Relaxed structures: F-43m BAs(110) on F-43m AlP(110)

4 cells of BAs(110) on 3 of AlP(110), with [1-10] along [1-1-2]; the film is strained by −1.0% and −1.0% in the plane and +0.4% along its normal. The learned potential PET-MAD placed the film on the substrate, for up to three pairs of terminations. DFT then relaxed up to 6 Å on each side of the interface, with the rest of the substrate held and the rest of the film rigid, and the same atoms of each slab alone.

The strained slab of F-43m BAs(110) alone (56 As and 56 B atoms), relaxed in r2SCAN+rVV10:
112
Lattice="3.8633 5.4636 0 -7.7267 5.4636 0 0 0 35.84" pbc="T T F"
As -2.523 3.936 6.706
As -6.386 6.668 6.706
As -0.592 6.668 6.707
As -4.455 9.4 6.707
B -0.444 0.417 7.255
B -4.307 3.149 7.256
B 1.488 3.148 7.256
B -2.376 5.88 7.255
As -1.656 1.274 8.588
B -1.648 3.317 8.574
As -5.52 4.006 8.589
As 0.276 4.006 8.589
B -5.511 6.049 8.574
B 0.283 6.049 8.575
As -3.588 6.738 8.588
B -3.58 8.781 8.575
B -0.678 0.583 10.298
B -4.541 3.315 10.298
B 1.253 3.315 10.298
As -2.608 3.996 10.274
B -2.61 6.046 10.298
As -6.471 6.728 10.274
As -0.677 6.728 10.274
As -4.54 9.46 10.274
As -1.647 1.268 11.978
B -1.653 3.32 11.979
As -5.51 4 11.978
As 0.285 4 11.978
B -5.516 6.052 11.979
B 0.279 6.052 11.979
As -3.578 6.732 11.978
B -3.584 8.783 11.979
B -0.687 0.588 13.676
B -4.55 3.32 13.676
B 1.245 3.32 13.676
As -2.612 4 13.675
B -2.618 6.052 13.676
As -6.476 6.732 13.675
As -0.681 6.732 13.675
As -4.544 9.463 13.675
As -1.647 1.268 15.373
B -1.653 3.32 15.374
As -5.51 4 15.373
As 0.285 4 15.373
B -5.516 6.052 15.374
B 0.279 6.052 15.374
As -3.578 6.732 15.373
B -3.584 8.783 15.374
B -0.687 0.588 17.071
B -4.55 3.32 17.071
B 1.245 3.32 17.071
As -2.612 4 17.07
B -2.618 6.052 17.071
As -6.476 6.732 17.07
As -0.681 6.732 17.07
As -4.544 9.463 17.07
As -1.647 1.268 18.768
B -1.653 3.32 18.768
As -5.51 4 18.768
As 0.285 4 18.768
B -5.516 6.052 18.768
B 0.279 6.052 18.768
As -3.578 6.732 18.768
B -3.584 8.783 18.768
B -0.687 0.588 20.466
B -4.55 3.32 20.466
B 1.245 3.32 20.466
As -2.612 4 20.465
B -2.618 6.052 20.466
As -6.476 6.732 20.465
As -0.681 6.732 20.465
As -4.544 9.463 20.465
As -1.647 1.268 22.162
B -1.653 3.32 22.163
As -5.51 4 22.162
As 0.285 4 22.162
B -5.516 6.052 22.163
B 0.279 6.052 22.163
As -3.578 6.732 22.162
B -3.584 8.783 22.163
B -0.687 0.588 23.86
B -4.55 3.32 23.86
B 1.245 3.32 23.86
As -2.612 4 23.86
B -2.618 6.052 23.86
As -6.476 6.732 23.86
As -0.681 6.732 23.86
As -4.544 9.463 23.86
B -1.646 3.321 25.538
B -5.51 6.053 25.538
B 0.285 6.053 25.538
B -3.578 8.784 25.538
As -1.64 1.269 25.556
As -5.503 4.001 25.556
As 0.292 4.001 25.556
As -3.571 6.733 25.556
As -2.623 4.012 27.247
As -6.486 6.744 27.247
As -0.691 6.744 27.247
As -4.555 9.476 27.247
B -0.682 0.589 27.267
B -4.545 3.321 27.267
B 1.25 3.321 27.267
B -2.614 6.053 27.267
B -1.421 3.157 28.578
B -5.284 5.889 28.578
B 0.511 5.889 28.578
B -3.353 8.62 28.578
As -1.57 1.216 29.118
As -5.433 3.947 29.118
As 0.362 3.947 29.118
As -3.502 6.679 29.118
